Relaxed structures: Mg0.3125Cd0.0625Zn0.625O/Mg0.375Cd0.0625Zn0.5625O on Mg0.1875Cd0.0625Zn0.75O(10−10)

Each layer is strained to the substrate's lattice, and an alloy is one quasirandom cell.

Bulk Mg0.375Cd0.0625Zn0.5625O, strained in its (10-10) plane (Mg0.375Cd0.0625Zn0.5625O), relaxed in r2SCAN+rVV10:
{"group": "Cm", "cell": {"a": 11.27, "b": 6.504, "c": 10.5, "beta": 90.0}, "sites": [["Cd", "2a", 0.168, 0, 0.6295], ["Mg", "2a", 0.164, 0, 0.1202], ["Mg", "2a", 0.1651, 0.5, 0.1237], ["Mg", "2a", 0.3341, 0.5, 0.3742], ["Mg", "2a", 0.3357, 0, 0.369], ["Mg", "4b", 0.4165, 0.2483, 0.6227], ["O", "2a", 0.1665, 0.5, 0.8126], ["O", "2a", 0.1667, 0, 0.838], ["O", "2a", 0.1684, 0, 0.3103], ["O", "2a", 0.1698, 0.5, 0.3105], ["O", "2a", 0.3311, 0.5, 0.0623], ["O", "2a", 0.3329, 0, 0.0693], ["O", "2a", 0.3359, 0.5, 0.5636], ["O", "2a", 0.3451, 0, 0.5553], ["O", "4b", 0.0774, 0.2665, 0.5566], ["O", "4b", 0.0821, 0.2524, 0.0666], ["O", "4b", 0.4158, 0.2526, 0.3132], ["O", "4b", 0.4162, 0.2488, 0.8118], ["Zn", "2a", 0.1688, 0.5, 0.621], ["Zn", "2a", 0.3338, 0.5, 0.8735], ["Zn", "2a", 0.3373, 0, 0.8815], ["Zn", "4b", 0.0805, 0.2556, 0.8784], ["Zn", "4b", 0.0838, 0.2512, 0.3686], ["Zn", "4b", 0.4162, 0.2525, 0.1249]]}

A superlattice of the two layers (4 Cd, 22 Mg, 64 O and 38 Zn atoms), relaxed in r2SCAN:
128
Lattice="10.5 0 0 0 6.504 0 0 0 22.5461" pbc="T T T"
O 0.678 1.613 0.916
Zn 3.956 1.615 0.927
Zn 9.202 1.619 0.945
Cd 3.931 4.869 0.866
O 5.956 1.613 0.968
O 0.734 4.897 0.952
Mg 9.253 4.87 0.999
O 6.099 4.885 1.151
Mg 1.289 0.028 1.916
O 3.24 0.106 1.949
O 3.249 3.13 1.949
Zn 1.279 3.232 1.895
O 8.608 3.244 1.9
O 8.599 6.498 1.899
Mg 6.626 0.047 1.962
Zn 6.616 3.199 1.97
Zn 3.967 0.011 3.76
O 5.96 0.026 3.805
Zn 3.952 3.243 3.766
O 5.947 3.232 3.829
O 0.68 3.268 3.785
Zn 9.202 3.253 3.796
O 0.677 6.497 3.779
Zn 9.203 6.496 3.796
O 3.248 1.623 4.615
Zn 1.28 1.623 4.725
Mg 6.614 1.622 4.719
O 8.581 1.623 4.724
Zn 1.342 4.892 4.718
O 3.345 4.881 4.72
Mg 6.526 4.888 4.716
O 8.507 4.875 4.711
O 0.665 1.64 6.613
Cd 3.985 1.611 6.648
O 6.171 1.644 6.61
Mg 9.179 1.618 6.601
O 0.664 4.864 6.572
Zn 3.95 4.864 6.615
O 5.944 4.863 6.598
Zn 9.188 4.874 6.578
Mg 1.26 3.27 7.548
O 8.59 3.25 7.537
Zn 1.242 6.488 7.533
O 8.59 6.495 7.538
Mg 6.621 3.285 7.561
O 3.209 3.368 7.637
O 3.21 6.363 7.638
Zn 6.597 6.473 7.553
O 0.651 0.003 9.43
O 5.909 0.003 9.403
O 0.656 3.256 9.418
Zn 3.94 3.277 9.447
O 5.933 3.254 9.391
Zn 9.178 3.256 9.434
Zn 9.169 6.501 9.432
Zn 3.91 6.479 9.455
Zn 1.313 1.635 10.337
Mg 6.508 1.629 10.328
O 8.491 1.627 10.342
Zn 1.307 4.876 10.342
Mg 6.513 4.88 10.317
O 8.491 4.879 10.341
O 3.304 1.63 10.361
O 3.289 4.872 10.412
O 0.647 1.628 12.21
Mg 3.906 1.628 12.233
O 5.889 1.628 12.2
Zn 9.161 1.628 12.209
O 0.637 4.88 12.209
O 5.888 4.88 12.159
Zn 9.157 4.881 12.203
Mg 3.915 4.878 12.255
O 3.276 0.004 13.123
O 8.494 0.002 13.142
Zn 1.291 3.258 13.135
O 3.276 3.25 13.125
Mg 6.513 3.274 13.091
O 8.494 3.254 13.142
Zn 1.291 6.502 13.134
Mg 6.513 6.486 13.091
O 5.826 3.379 14.908
O 5.825 6.379 14.907
O 0.688 3.271 15.013
Zn 3.851 3.271 15.017
Zn 9.211 3.287 14.98
O 0.689 6.488 15.012
Zn 3.851 6.487 15.016
Zn 9.211 6.472 14.979
Mg 1.246 1.627 15.925
O 3.241 1.627 15.942
Cd 6.582 1.627 15.922
O 8.77 1.627 15.958
Mg 1.271 4.88 15.952
O 3.233 4.879 15.985
Zn 6.518 4.88 15.965
O 8.524 4.88 15.959
O 0.703 1.627 17.823
Mg 3.864 1.627 17.806
O 0.64 4.881 17.822
Mg 3.91 4.879 17.822
Zn 9.157 4.88 17.849
O 5.821 1.626 17.94
Zn 9.228 1.627 17.879
O 5.898 4.88 17.851
O 3.28 0.001 18.708
O 3.279 3.253 18.707
Mg 6.514 0.014 18.763
O 8.498 0.008 18.779
Mg 6.514 3.24 18.759
O 8.498 3.247 18.777
Zn 1.298 3.264 18.771
Zn 1.298 6.496 18.776
O 0.691 0.034 20.646
Zn 3.87 0.035 20.591
Zn 9.217 0.037 20.624
O 5.848 0.1 20.595
O 0.69 3.223 20.641
Zn 3.867 3.218 20.589
O 5.845 3.153 20.589
Zn 9.216 3.215 20.622
O 3.175 4.878 21.384
Mg 1.296 1.632 21.599
O 3.268 1.626 21.613
Zn 6.528 1.632 21.619
O 8.532 1.627 21.606
Mg 1.202 4.877 21.567
Cd 6.651 4.873 21.608
O 8.844 4.877 21.626
